Relaxed structures from a DFT study of the fcc Cu(001) / bcc Mo(001) junction

They can include metastable forms and reference structures, such as a clean host or a free molecule. Learned potentials proposed many of the starting structures, and made any amorphous part.

The stack (Cu52Mo34), relaxed in r2SCAN under constraints:
86
Lattice="7.0983 0 0 0 7.0983 0 0 0 35" pbc="T T F"
Cu 1.775 0 6.5
Cu 5.324 0 6.5
Cu 0 1.775 6.5
Cu 3.549 1.775 6.5
Cu 1.775 3.549 6.5
Cu 5.324 3.549 6.5
Cu 0 5.324 6.5
Cu 3.549 5.324 6.5
Cu 0 0 8.306
Cu 3.549 0 8.306
Cu 1.775 1.775 8.306
Cu 5.324 1.775 8.306
Cu 0 3.549 8.306
Cu 3.549 3.549 8.306
Cu 1.775 5.324 8.306
Cu 5.324 5.324 8.306
Cu 1.775 0 10.113
Cu 5.324 0 10.113
Cu 0 1.775 10.113
Cu 3.549 1.775 10.113
Cu 1.775 3.549 10.113
Cu 5.324 3.549 10.113
Cu 0 5.324 10.113
Cu 3.549 5.324 10.113
Cu 0 0 11.911
Cu 3.549 0 11.912
Cu 1.78 1.773 11.918
Cu 5.323 1.77 11.919
Cu 0 3.549 11.933
Cu 3.549 3.549 11.912
Cu 1.776 5.329 11.919
Cu 5.319 5.325 11.918
Cu 1.794 0.018 13.724
Cu 0.002 1.743 13.709
Cu 3.566 1.754 13.725
Cu 5.291 3.547 13.709
Cu 1.807 3.551 13.709
Cu 3.532 5.344 13.725
Cu 7.096 5.355 13.709
Cu 5.304 7.08 13.724
Cu 0 3.549 15.383
Cu 5.307 1.669 15.489
Cu 1.878 1.756 15.491
Cu 5.22 5.342 15.49
Cu 1.791 5.429 15.489
Cu 0 0 15.599
Cu 3.549 3.549 15.595
Cu 3.549 0 15.896
Cu 0.298 1.883 17.192
Cu 5.425 3.25 17.188
Cu 1.674 3.847 17.187
Cu 6.801 5.215 17.191
Mo 5.457 0.441 17.981
Mo 3.106 1.902 17.985
Mo 3.992 5.195 17.985
Mo 1.642 6.656 17.981
Mo 0.752 1.427 19.649
Mo 4.98 2.797 19.649
Mo 2.118 4.299 19.649
Mo 6.347 5.67 19.649
Mo 3.549 7.097 19.681
Mo 5.699 0.694 21.144
Mo 2.856 2.149 21.144
Mo 0 3.548 21.136
Mo 4.243 4.947 21.143
Mo 1.399 6.402 21.144
Mo 0.701 1.422 22.747
Mo 4.972 2.847 22.747
Mo 2.127 4.249 22.747
Mo 6.397 5.675 22.747
Mo 3.549 7.097 22.735
Mo 5.679 0.709 24.287
Mo 2.839 2.129 24.287
Mo 0 3.548 24.287
Mo 4.259 4.968 24.287
Mo 1.42 6.388 24.287
Mo 0.71 1.419 25.855
Mo 4.969 2.839 25.855
Mo 2.13 4.258 25.855
Mo 6.389 5.678 25.855
Mo 3.549 7.098 25.855
Mo 5.679 0.709 27.423
Mo 2.839 2.129 27.423
Mo 0 3.548 27.423
Mo 4.259 4.968 27.423
Mo 1.42 6.388 27.423

The stack (Cu52Mo35), relaxed in r2SCAN under constraints:
87
Lattice="7.0983 0 0 0 7.0983 0 0 0 35" pbc="T T F"
Cu 1.775 0 6.5
Cu 5.324 0 6.5
Cu 0 1.775 6.5
Cu 3.549 1.775 6.5
Cu 1.775 3.549 6.5
Cu 5.324 3.549 6.5
Cu 0 5.324 6.5
Cu 3.549 5.324 6.5
Cu 0 0 8.306
Cu 3.549 0 8.306
Cu 1.775 1.775 8.306
Cu 5.324 1.775 8.306
Cu 0 3.549 8.306
Cu 3.549 3.549 8.306
Cu 1.775 5.324 8.306
Cu 5.324 5.324 8.306
Cu 1.775 0 10.113
Cu 5.324 0 10.113
Cu 0 1.775 10.113
Cu 3.549 1.775 10.113
Cu 1.775 3.549 10.113
Cu 5.324 3.549 10.113
Cu 0 5.324 10.113
Cu 3.549 5.324 10.113
Cu 0 0 11.932
Cu 3.549 0 11.899
Cu 1.777 1.783 11.919
Cu 5.333 1.772 11.916
Cu 0 3.549 11.91
Cu 3.549 3.549 11.931
Cu 1.765 5.326 11.917
Cu 5.322 5.316 11.919
Cu 1.806 0.027 13.707
Cu 3.584 1.743 13.701
Cu 0.01 1.803 13.736
Cu 5.355 3.538 13.731
Cu 1.744 3.561 13.731
Cu 7.089 5.296 13.736
Cu 3.515 5.356 13.702
Cu 5.293 7.071 13.709
Cu 0 0.001 15.397
Cu 3.55 3.549 15.382
Cu 5.305 1.623 15.533
Cu 1.94 1.755 15.511
Cu 5.161 5.342 15.511
Cu 1.793 5.478 15.533
Cu 0.002 3.55 15.68
Cu 3.551 0 16.21
Cu 0.379 1.495 17.194
Cu 5.032 3.223 17.198
Cu 2.072 3.881 17.2
Cu 6.722 5.606 17.194
Mo 5.4 0.663 18.319
Mo 2.934 1.796 18.302
Mo 4.169 5.305 18.304
Mo 1.702 6.44 18.319
Mo 0.002 3.551 18.568
Mo 0.709 1.412 19.913
Mo 4.962 2.847 19.915
Mo 2.14 4.255 19.915
Mo 6.393 5.69 19.914
Mo 3.551 0.002 20.028
Mo 5.691 0.72 21.469
Mo 2.835 2.137 21.464
Mo 0.001 3.55 21.521
Mo 4.267 4.964 21.464
Mo 1.41 6.381 21.469
Mo 0.706 1.424 23.047
Mo 4.973 2.845 23.047
Mo 2.127 4.256 23.047
Mo 6.394 5.677 23.047
Mo 3.55 0.001 23.072
Mo 5.679 0.711 24.615
Mo 2.84 2.13 24.615
Mo 0 3.55 24.615
Mo 4.259 4.97 24.615
Mo 1.42 6.389 24.615
Mo 3.549 0.001 26.183
Mo 0.71 1.421 26.183
Mo 4.969 2.84 26.183
Mo 2.13 4.26 26.183
Mo 6.389 5.68 26.183
Mo 5.679 0.711 27.751
Mo 2.84 2.13 27.751
Mo 0 3.55 27.751
Mo 4.259 4.97 27.751
Mo 1.42 6.389 27.751

The stack (Cu52Mo34), relaxed in r2SCAN under constraints:
86
Lattice="7.0983 0 0 0 7.0983 0 0 0 35" pbc="T T F"
Cu 1.775 0 6.5
Cu 5.324 0 6.5
Cu 0 1.775 6.5
Cu 3.549 1.775 6.5
Cu 1.775 3.549 6.5
Cu 5.324 3.549 6.5
Cu 0 5.324 6.5
Cu 3.549 5.324 6.5
Cu 0 0 8.306
Cu 3.549 0 8.306
Cu 1.775 1.775 8.306
Cu 5.324 1.775 8.306
Cu 0 3.549 8.306
Cu 3.549 3.549 8.306
Cu 1.775 5.324 8.306
Cu 5.324 5.324 8.306
Cu 1.775 0 10.113
Cu 5.324 0 10.113
Cu 0 1.775 10.113
Cu 3.549 1.775 10.113
Cu 1.775 3.549 10.113
Cu 5.324 3.549 10.113
Cu 0 5.324 10.113
Cu 3.549 5.324 10.113
Cu 7.095 0.006 11.907
Cu 1.773 1.772 11.921
Cu 5.324 1.782 11.908
Cu 3.554 3.549 11.919
Cu 7.096 3.543 11.934
Cu 1.777 5.319 11.917
Cu 5.32 5.324 11.927
Cu 3.551 7.097 11.919
Cu 5.334 0.054 13.717
Cu 7.081 1.736 13.742
Cu 3.563 1.764 13.721
Cu 1.79 3.532 13.71
Cu 5.322 3.531 13.739
Cu 3.55 5.332 13.725
Cu 7.084 5.353 13.69
Cu 1.765 7.086 13.708
Cu 0.02 3.51 15.446
Cu 1.675 5.338 15.443
Cu 5.352 5.479 15.423
Cu 1.772 1.662 15.469
Cu 3.591 3.485 15.521
Cu 3.563 0.069 15.58
Cu 5.333 1.735 15.697
Cu 0.038 0.029 15.88
Cu 1.745 3.294 17.108
Cu 5.529 3.931 17.106
Cu 3.332 5.33 17.083
Mo 5.347 6.646 17.943
Mo 2.41 0.661 18.039
Mo 6.705 1.872 18.033
Mo 0.672 5.388 18.018
Cu 3.71 3.391 18.415
Mo 4.503 1.378 19.64
Mo 5.903 4.317 19.636
Mo 2.998 5.733 19.628
Mo 0.229 0.046 19.705
Mo 1.568 2.814 19.667
Mo 2.347 0.726 21.187
Mo 6.589 2.158 21.182
Mo 3.74 3.558 21.161
Mo 0.903 4.977 21.163
Mo 5.146 6.389 21.162
Mo 0.199 0.013 22.758
Mo 4.451 1.437 22.755
Mo 1.619 2.86 22.761
Mo 5.871 4.26 22.756
Mo 3.04 5.683 22.756
Mo 2.324 0.719 24.311
Mo 6.583 2.139 24.311
Mo 3.744 3.559 24.311
Mo 0.905 4.978 24.311
Mo 5.164 6.398 24.311
Mo 0.195 0.009 25.879
Mo 4.454 1.429 25.879
Mo 1.614 2.849 25.879
Mo 5.873 4.268 25.879
Mo 3.034 5.688 25.879
Mo 2.324 0.719 27.447
Mo 6.583 2.139 27.447
Mo 3.744 3.559 27.447
Mo 0.905 4.978 27.447
Mo 5.164 6.398 27.447

The stack (Cu52Mo33), relaxed in r2SCAN under constraints:
85
Lattice="7.0983 0 0 0 7.0983 0 0 0 35" pbc="T T F"
Cu 1.775 0 6.5
Cu 5.324 0 6.5
Cu 0 1.775 6.5
Cu 3.549 1.775 6.5
Cu 1.775 3.549 6.5
Cu 5.324 3.549 6.5
Cu 0 5.324 6.5
Cu 3.549 5.324 6.5
Cu 0 0 8.306
Cu 3.549 0 8.306
Cu 1.775 1.775 8.306
Cu 5.324 1.775 8.306
Cu 0 3.549 8.306
Cu 3.549 3.549 8.306
Cu 1.775 5.324 8.306
Cu 5.324 5.324 8.306
Cu 1.775 0 10.113
Cu 5.324 0 10.113
Cu 0 1.775 10.113
Cu 3.549 1.775 10.113
Cu 1.775 3.549 10.113
Cu 5.324 3.549 10.113
Cu 0 5.324 10.113
Cu 3.549 5.324 10.113
Cu 0.008 0.006 11.914
Cu 1.773 1.763 11.925
Cu 5.324 1.774 11.92
Cu -0.001 3.55 11.92
Cu 3.55 3.561 11.925
Cu 1.784 5.334 11.914
Cu 5.315 5.318 11.914
Cu 3.539 7.088 11.914
Cu 3.546 1.742 13.683
Cu 0.012 1.756 13.719
Cu 1.777 3.582 13.682
Cu 5.312 3.568 13.719
Cu 0.016 5.367 13.691
Cu 5.307 7.056 13.692
Cu 3.531 5.37 13.785
Cu 1.793 7.052 13.786
Cu 5.29 1.638 15.384
Cu 1.86 1.759 15.435
Cu 3.463 3.565 15.435
Cu 0.034 3.686 15.384
Cu 5.31 5.398 15.565
Cu 0.013 7.024 15.565
Cu 3.509 0.035 15.876
Cu 1.815 5.289 15.879
Cu 0.124 1.966 16.939
Cu 5.198 3.359 16.939
Cu 5.259 0.989 17.803
Cu 0.063 4.338 17.803
Mo 2.66 2.664 17.872
Mo 4.038 5.493 17.901
Mo 1.286 6.932 17.901
Mo 3.31 0.523 19.341
Mo 2.012 4.804 19.341
Mo 0.544 1.966 19.411
Mo 4.779 3.362 19.411
Mo 6.211 6.213 19.386
Mo 5.501 1.237 20.894
Mo 2.661 2.664 20.938
Mo 6.92 4.091 20.894
Mo 4.089 5.497 20.943
Mo 1.234 6.929 20.943
Mo 3.374 0.539 22.479
Mo 0.528 1.946 22.505
Mo 4.795 3.381 22.505
Mo 1.949 4.788 22.478
Mo 6.211 6.213 22.49
Mo 5.501 1.244 24.053
Mo 2.662 2.664 24.053
Mo 6.921 4.083 24.053
Mo 4.081 5.503 24.053
Mo 1.242 6.923 24.053
Mo 3.371 0.534 25.621
Mo 0.532 1.954 25.621
Mo 4.791 3.374 25.621
Mo 1.952 4.793 25.621
Mo 6.211 6.213 25.621
Mo 5.501 1.244 27.189
Mo 2.662 2.664 27.189
Mo 6.921 4.083 27.189
Mo 4.081 5.503 27.189
Mo 1.242 6.923 27.189

The stack (Cu53Mo33), relaxed in r2SCAN under constraints:
86
Lattice="7.0983 0 0 0 7.0983 0 0 0 35" pbc="T T F"
Cu 1.775 0 6.5
Cu 5.324 0 6.5
Cu 0 1.775 6.5
Cu 3.549 1.775 6.5
Cu 1.775 3.549 6.5
Cu 5.324 3.549 6.5
Cu 0 5.324 6.5
Cu 3.549 5.324 6.5
Cu 0 0 8.306
Cu 3.549 0 8.306
Cu 1.775 1.775 8.306
Cu 5.324 1.775 8.306
Cu 0 3.549 8.306
Cu 3.549 3.549 8.306
Cu 1.775 5.324 8.306
Cu 5.324 5.324 8.306
Cu 1.775 0 10.113
Cu 5.324 0 10.113
Cu 0 1.775 10.113
Cu 3.549 1.775 10.113
Cu 1.775 3.549 10.113
Cu 5.324 3.549 10.113
Cu 0 5.324 10.113
Cu 3.549 5.324 10.113
Cu 3.55 0.002 11.91
Cu 7.097 0.004 11.91
Cu 1.772 1.771 11.915
Cu 5.328 1.773 11.923
Cu 0 3.545 11.913
Cu 3.55 3.548 11.934
Cu 1.771 5.322 11.922
Cu 5.323 5.326 11.916
Cu 5.35 0.01 13.727
Cu 0.013 1.754 13.738
Cu 3.55 1.751 13.711
Cu 1.741 3.534 13.712
Cu 5.361 3.551 13.715
Cu 7.071 5.341 13.71
Cu 3.556 5.353 13.707
Cu 1.751 7.091 13.719
Cu 3.565 3.561 15.378
Cu 1.649 5.327 15.439
Cu 3.56 0.007 15.534
Cu 1.752 1.679 15.515
Cu 5.419 1.75 15.505
Cu 5.373 5.418 15.533
Cu 7.076 3.541 15.622
Cu 0.015 0.02 15.91
Cu 3.223 5.341 17.133
Cu 3.81 1.809 17.187
Cu 1.95 3.298 17.175
Cu 5.103 3.823 17.265
Cu 1.993 0.433 17.794
Mo 0.415 5.19 17.907
Mo 6.727 1.993 17.979
Mo 5.249 6.616 18.011
Mo 0.12 0.042 19.593
Mo 4.439 1.509 19.606
Mo 1.521 2.802 19.596
Mo 5.819 4.332 19.632
Mo 2.935 5.695 19.62
Mo 2.277 0.714 21.076
Mo 6.532 2.168 21.111
Mo 3.665 3.583 21.105
Mo 0.831 4.987 21.091
Mo 5.067 6.439 21.12
Mo 0.13 0.032 22.682
Mo 4.383 1.446 22.705
Mo 1.55 2.883 22.695
Mo 5.801 4.284 22.694
Mo 2.97 5.705 22.707
Mo 2.256 0.741 24.241
Mo 6.515 2.161 24.241
Mo 3.676 3.581 24.241
Mo 0.837 5 24.241
Mo 5.096 6.42 24.241
Mo 0.127 0.031 25.809
Mo 4.386 1.451 25.809
Mo 1.546 2.871 25.809
Mo 5.805 4.29 25.809
Mo 2.966 5.71 25.809
Mo 2.256 0.741 27.377
Mo 6.515 2.161 27.377
Mo 3.676 3.581 27.377
Mo 0.837 5 27.377
Mo 5.096 6.42 27.377

The stack (Cu53Mo32), relaxed in r2SCAN under constraints:
85
Lattice="7.0983 0 0 0 7.0983 0 0 0 35" pbc="T T F"
Cu 1.775 0 6.5
Cu 5.324 0 6.5
Cu 0 1.775 6.5
Cu 3.549 1.775 6.5
Cu 1.775 3.549 6.5
Cu 5.324 3.549 6.5
Cu 0 5.324 6.5
Cu 3.549 5.324 6.5
Cu 0 0 8.306
Cu 3.549 0 8.306
Cu 1.775 1.775 8.306
Cu 5.324 1.775 8.306
Cu 0 3.549 8.306
Cu 3.549 3.549 8.306
Cu 1.775 5.324 8.306
Cu 5.324 5.324 8.306
Cu 1.775 0 10.113
Cu 5.324 0 10.113
Cu 0 1.775 10.113
Cu 3.549 1.775 10.113
Cu 1.775 3.549 10.113
Cu 5.324 3.549 10.113
Cu 0 5.324 10.113
Cu 3.549 5.324 10.113
Cu 0 0 11.918
Cu 3.553 0.01 11.924
Cu 1.783 1.785 11.916
Cu 5.316 1.775 11.91
Cu 3.542 3.538 11.913
Cu 0.007 3.556 11.918
Cu 1.772 5.309 11.93
Cu 5.326 5.323 11.923
Cu 1.778 0.036 13.679
Cu 5.316 0.033 13.715
Cu 0.006 1.815 13.691
Cu 5.305 3.508 13.708
Cu 0.007 5.307 13.723
Cu 3.547 5.281 13.678
Cu 3.541 1.821 13.793
Cu 1.808 3.493 13.791
Cu 0.024 0.139 15.376
Cu 5.275 5.211 15.39
Cu 1.855 5.31 15.425
Cu 3.484 7.089 15.403
Cu 0.034 3.465 15.532
Cu 5.295 1.889 15.627
Cu 1.84 1.697 15.888
Cu 3.494 3.606 15.971
Cu 0.085 5.488 16.908
Cu 5.188 6.974 16.95
Cu 0.112 0.753 17.763
Cu 3.987 1.943 17.782
Cu 5.222 4.519 17.784
Mo 2.641 6.275 17.839
Mo 1.288 3.353 17.864
Mo 1.991 1.23 19.343
Mo 6.241 2.661 19.309
Mo 3.252 4.076 19.278
Mo 0.545 5.524 19.36
Mo 4.75 6.883 19.376
Mo 6.913 0.545 20.827
Mo 4.079 1.936 20.825
Mo 5.487 4.772 20.821
Mo 1.212 3.374 20.877
Mo 2.647 6.198 20.884
Mo 1.942 1.236 22.417
Mo 6.201 2.65 22.429
Mo 3.362 4.077 22.415
Mo 0.509 5.49 22.433
Mo 4.775 6.916 22.445
Mo 6.907 0.524 23.982
Mo 4.067 1.944 23.982
Mo 1.228 3.364 23.982
Mo 5.487 4.783 23.982
Mo 2.648 6.203 23.982
Mo 1.938 1.234 25.55
Mo 6.197 2.654 25.55
Mo 3.357 4.073 25.55
Mo 0.518 5.493 25.55
Mo 4.777 6.913 25.55
Mo 6.907 0.524 27.118
Mo 4.067 1.944 27.118
Mo 1.228 3.364 27.118
Mo 5.487 4.783 27.118
Mo 2.648 6.203 27.118

The stack (Cu56Mo35), relaxed in r2SCAN under constraints:
91
Lattice="7.0983 0 0 0 7.0983 0 0 0 35" pbc="T T F"
Cu 1.775 0 6.5
Cu 5.324 0 6.5
Cu 0 1.775 6.5
Cu 3.549 1.775 6.5
Cu 1.775 3.549 6.5
Cu 5.324 3.549 6.5
Cu 0 5.324 6.5
Cu 3.549 5.324 6.5
Cu 0 0 8.306
Cu 3.549 0 8.306
Cu 1.775 1.775 8.306
Cu 5.324 1.775 8.306
Cu 0 3.549 8.306
Cu 3.549 3.549 8.306
Cu 1.775 5.324 8.306
Cu 5.324 5.324 8.306
Cu 1.775 0 10.113
Cu 5.324 0 10.113
Cu 0 1.775 10.113
Cu 3.549 1.775 10.113
Cu 1.775 3.549 10.113
Cu 5.324 3.549 10.113
Cu 0 5.324 10.113
Cu 3.549 5.324 10.113
Cu 3.548 0.003 11.913
Cu 1.772 1.773 11.912
Cu 5.322 1.776 11.925
Cu 7.097 3.547 11.924
Cu 3.55 3.551 11.924
Cu 1.777 5.325 11.912
Cu 5.325 5.323 11.924
Cu 0.001 7.095 11.913
Cu 1.774 0 13.729
Cu 5.324 0 13.711
Cu 0.014 1.748 13.72
Cu 3.521 1.761 13.72
Cu 1.774 3.549 13.71
Cu 5.324 3.549 13.721
Cu 0.028 5.338 13.72
Cu 3.535 5.351 13.72
Cu 5.304 1.727 15.46
Cu 0.048 3.531 15.46
Cu 3.502 3.568 15.459
Cu 5.344 5.371 15.46
Cu 3.503 0.018 15.59
Cu 1.756 1.73 15.591
Cu 1.792 5.37 15.591
Cu 0.046 7.08 15.591
Cu 5.323 3.549 17.013
Cu 5.324 0 17.243
Cu 1.775 3.55 17.248
Cu 6.967 1.776 17.383
Cu 3.548 1.908 17.383
Cu 0 5.189 17.387
Cu 3.681 5.324 17.381
Cu 1.775 0 17.655
Mo 3.944 0.431 19.413
Mo 1.342 2.168 19.416
Mo 2.21 4.934 19.416
Mo 6.705 6.673 19.413
Mo 5.324 3.553 19.464
Mo 1.775 0.002 20.891
Mo 6.038 1.475 20.907
Mo 3.244 2.839 20.907
Mo 0.306 4.265 20.906
Mo 4.612 5.629 20.908
Mo 3.906 0.697 22.478
Mo 1.082 2.133 22.479
Mo 5.324 3.552 22.517
Mo 2.469 4.971 22.479
Mo 6.743 6.407 22.478
Mo 1.775 0.003 24.041
Mo 6.037 1.426 24.035
Mo 3.198 2.839 24.036
Mo 0.353 4.265 24.036
Mo 4.612 5.678 24.036
Mo 3.905 0.713 25.609
Mo 1.066 2.132 25.609
Mo 5.325 3.552 25.609
Mo 2.485 4.972 25.609
Mo 6.744 6.391 25.609
Mo 1.775 0.003 27.177
Mo 6.034 1.422 27.177
Mo 3.195 2.842 27.177
Mo 0.356 4.262 27.177
Mo 4.615 5.681 27.177
Mo 3.905 0.713 28.745
Mo 1.066 2.132 28.745
Mo 5.325 3.552 28.745
Mo 2.485 4.972 28.745
Mo 6.744 6.391 28.745

The stack (Cu52Mo35, net moment 4.7 μB), relaxed in r2SCAN under constraints:
87
Lattice="7.0983 0 0 0 7.0983 0 0 0 35" pbc="T T F"
Cu 1.775 0 6.5
Cu 5.324 0 6.5
Cu 0 1.775 6.5
Cu 3.549 1.775 6.5
Cu 1.775 3.549 6.5
Cu 5.324 3.549 6.5
Cu 0 5.324 6.5
Cu 3.549 5.324 6.5
Cu 0 0 8.306
Cu 3.549 0 8.306
Cu 1.775 1.775 8.306
Cu 5.324 1.775 8.306
Cu 0 3.549 8.306
Cu 3.549 3.549 8.306
Cu 1.775 5.324 8.306
Cu 5.324 5.324 8.306
Cu 1.775 0 10.113
Cu 5.324 0 10.113
Cu 0 1.775 10.113
Cu 3.549 1.775 10.113
Cu 1.775 3.549 10.113
Cu 5.324 3.549 10.113
Cu 0 5.324 10.113
Cu 3.549 5.324 10.113
Cu 0 0 11.932
Cu 3.549 0 11.899
Cu 1.776 1.783 11.919
Cu 5.333 1.773 11.916
Cu 0 3.549 11.911
Cu 3.549 3.549 11.93
Cu 1.765 5.326 11.916
Cu 5.322 5.316 11.919
Cu 1.805 0.028 13.707
Cu 3.583 1.744 13.701
Cu 0.009 1.803 13.736
Cu 5.355 3.539 13.732
Cu 1.744 3.56 13.732
Cu 7.09 5.295 13.736
Cu 3.515 5.355 13.701
Cu 5.293 7.071 13.707
Cu 0 0 15.396
Cu 3.549 3.549 15.382
Cu 5.303 1.62 15.532
Cu 1.94 1.754 15.511
Cu 5.159 5.345 15.512
Cu 1.795 5.479 15.532
Cu 0 3.55 15.681
Cu 3.549 0 16.222
Cu 0.378 1.492 17.194
Cu 5.03 3.219 17.198
Cu 2.07 3.881 17.198
Cu 6.721 5.608 17.194
Mo 5.398 0.662 18.318
Mo 2.93 1.798 18.304
Mo 4.17 5.302 18.305
Mo 1.701 6.438 18.318
Mo 0.001 3.55 18.564
Mo 0.707 1.411 19.911
Mo 4.961 2.846 19.911
Mo 2.139 4.254 19.911
Mo 6.392 5.689 19.911
Mo 3.55 0.001 20.025
Mo 5.691 0.719 21.467
Mo 2.834 2.136 21.461
Mo 0.001 3.55 21.519
Mo 4.265 4.964 21.462
Mo 1.409 6.381 21.467
Mo 0.706 1.424 23.046
Mo 4.973 2.845 23.046
Mo 2.127 4.255 23.046
Mo 6.393 5.677 23.046
Mo 3.55 0.001 23.072
Mo 5.679 0.711 24.615
Mo 2.84 2.13 24.615
Mo 0 3.55 24.615
Mo 4.259 4.97 24.615
Mo 1.42 6.389 24.615
Mo 3.549 0.001 26.183
Mo 0.71 1.421 26.183
Mo 4.969 2.84 26.183
Mo 2.13 4.26 26.183
Mo 6.389 5.68 26.183
Mo 5.679 0.711 27.751
Mo 2.84 2.13 27.751
Mo 0 3.55 27.751
Mo 4.259 4.97 27.751
Mo 1.42 6.389 27.751

The stack (Cu52Mo34, net moment 4.7 μB), relaxed in r2SCAN under constraints:
86
Lattice="7.0983 0 0 0 7.0983 0 0 0 35" pbc="T T F"
Cu 1.775 0 6.5
Cu 5.324 0 6.5
Cu 0 1.775 6.5
Cu 3.549 1.775 6.5
Cu 1.775 3.549 6.5
Cu 5.324 3.549 6.5
Cu 0 5.324 6.5
Cu 3.549 5.324 6.5
Cu 0 0 8.306
Cu 3.549 0 8.306
Cu 1.775 1.775 8.306
Cu 5.324 1.775 8.306
Cu 0 3.549 8.306
Cu 3.549 3.549 8.306
Cu 1.775 5.324 8.306
Cu 5.324 5.324 8.306
Cu 1.775 0 10.113
Cu 5.324 0 10.113
Cu 0 1.775 10.113
Cu 3.549 1.775 10.113
Cu 1.775 3.549 10.113
Cu 5.324 3.549 10.113
Cu 0 5.324 10.113
Cu 3.549 5.324 10.113
Cu 0 0 11.911
Cu 3.549 0 11.913
Cu 1.78 1.773 11.918
Cu 5.323 1.77 11.919
Cu 0 3.549 11.933
Cu 3.549 3.549 11.912
Cu 1.776 5.329 11.919
Cu 5.319 5.325 11.918
Cu 1.794 0.018 13.725
Cu 0.002 1.743 13.709
Cu 3.566 1.754 13.726
Cu 5.292 3.547 13.709
Cu 1.807 3.551 13.709
Cu 3.532 5.344 13.726
Cu 7.096 5.354 13.709
Cu 5.305 7.08 13.725
Cu 0 3.549 15.384
Cu 5.308 1.668 15.489
Cu 1.879 1.756 15.491
Cu 5.22 5.342 15.49
Cu 1.791 5.43 15.488
Cu 0 0 15.6
Cu 3.549 3.549 15.596
Cu 3.549 0 15.901
Cu 0.301 1.883 17.192
Cu 5.425 3.247 17.188
Cu 1.674 3.85 17.187
Cu 6.798 5.214 17.191
Mo 5.459 0.444 17.983
Mo 3.103 1.904 17.987
Mo 3.995 5.193 17.986
Mo 1.64 6.653 17.983
Mo 0.752 1.427 19.647
Mo 4.98 2.797 19.646
Mo 2.119 4.299 19.646
Mo 6.347 5.669 19.647
Mo 3.549 7.097 19.678
Mo 5.699 0.694 21.143
Mo 2.855 2.149 21.143
Mo 0 3.548 21.133
Mo 4.243 4.947 21.143
Mo 1.399 6.402 21.143
Mo 0.701 1.422 22.746
Mo 4.972 2.847 22.745
Mo 2.126 4.249 22.745
Mo 6.397 5.675 22.746
Mo 3.549 7.097 22.736
Mo 5.679 0.709 24.287
Mo 2.839 2.129 24.287
Mo 0 3.548 24.287
Mo 4.259 4.968 24.287
Mo 1.42 6.388 24.287
Mo 0.71 1.419 25.855
Mo 4.969 2.839 25.855
Mo 2.13 4.258 25.855
Mo 6.389 5.678 25.855
Mo 3.549 7.098 25.855
Mo 5.679 0.709 27.423
Mo 2.839 2.129 27.423
Mo 0 3.548 27.423
Mo 4.259 4.968 27.423
Mo 1.42 6.388 27.423

One of the parted halves (Cu56), relaxed in r2SCAN with the first 24 atoms held:
56
Lattice="7.0983 0 0 0 7.0983 0 0 0 35" pbc="T T F"
Cu 1.775 0 6.5
Cu 5.324 0 6.5
Cu 0 1.775 6.5
Cu 3.549 1.775 6.5
Cu 1.775 3.549 6.5
Cu 5.324 3.549 6.5
Cu 0 5.324 6.5
Cu 3.549 5.324 6.5
Cu 0 0 8.306
Cu 3.549 0 8.306
Cu 1.775 1.775 8.306
Cu 5.324 1.775 8.306
Cu 0 3.549 8.306
Cu 3.549 3.549 8.306
Cu 1.775 5.324 8.306
Cu 5.324 5.324 8.306
Cu 1.775 0 10.113
Cu 5.324 0 10.113
Cu 0 1.775 10.113
Cu 3.549 1.775 10.113
Cu 1.775 3.549 10.113
Cu 5.324 3.549 10.113
Cu 0 5.324 10.113
Cu 3.549 5.324 10.113
Cu 0 0 11.918
Cu 3.549 0 11.918
Cu 1.774 1.775 11.918
Cu 5.323 1.775 11.918
Cu -0.001 3.549 11.918
Cu 3.549 3.55 11.918
Cu 1.774 5.324 11.918
Cu 5.323 5.324 11.918
Cu 1.775 0.001 13.721
Cu 5.323 0 13.722
Cu 0 1.776 13.721
Cu 3.548 1.774 13.722
Cu 1.773 3.549 13.722
Cu 5.323 3.549 13.722
Cu 0 5.324 13.722
Cu 3.549 5.324 13.722
Cu 0 0.001 15.539
Cu 3.549 0.001 15.538
Cu 1.774 1.775 15.538
Cu 5.324 1.775 15.538
Cu 0 3.549 15.538
Cu 3.548 3.55 15.538
Cu 1.774 5.325 15.538
Cu 5.323 5.324 15.538
Cu 5.323 0.001 17.292
Cu 0 1.775 17.294
Cu 3.548 1.776 17.292
Cu 5.323 3.549 17.291
Cu 1.774 3.551 17.291
Cu 3.549 5.324 17.291
Cu 7.096 5.325 17.291
Cu 1.774 7.098 17.292

One of the parted halves (Mo35), relaxed in r2SCAN with the first 15 atoms held:
35
Lattice="7.0983 0 0 0 7.0983 0 0 0 35" pbc="T T F"
Mo 5.679 0.711 24.615
Mo 2.84 2.13 24.615
Mo 0 3.55 24.615
Mo 4.259 4.97 24.615
Mo 1.42 6.389 24.615
Mo 3.549 0.001 26.183
Mo 0.71 1.421 26.183
Mo 4.969 2.84 26.183
Mo 2.13 4.26 26.183
Mo 6.389 5.68 26.183
Mo 5.679 0.711 27.751
Mo 2.84 2.13 27.751
Mo 0 3.55 27.751
Mo 4.259 4.97 27.751
Mo 1.42 6.389 27.751
Mo 5.894 0.72 18.496
Mo 2.829 2.146 18.517
Mo 6.856 3.511 18.492
Mo 4.402 5.085 18.498
Mo 1.344 6.283 18.511
Mo 3.547 0.011 19.859
Mo 0.745 1.431 19.892
Mo 4.925 2.827 19.897
Mo 2.133 4.249 19.862
Mo 6.4 5.681 19.916
Mo 5.68 0.709 21.49
Mo 2.836 2.129 21.511
Mo 7.096 3.55 21.485
Mo 4.253 4.975 21.489
Mo 1.432 6.386 21.496
Mo 3.548 0.002 23.038
Mo 0.716 1.422 23.042
Mo 4.962 2.838 23.044
Mo 2.132 4.259 23.039
Mo 6.39 5.679 23.053
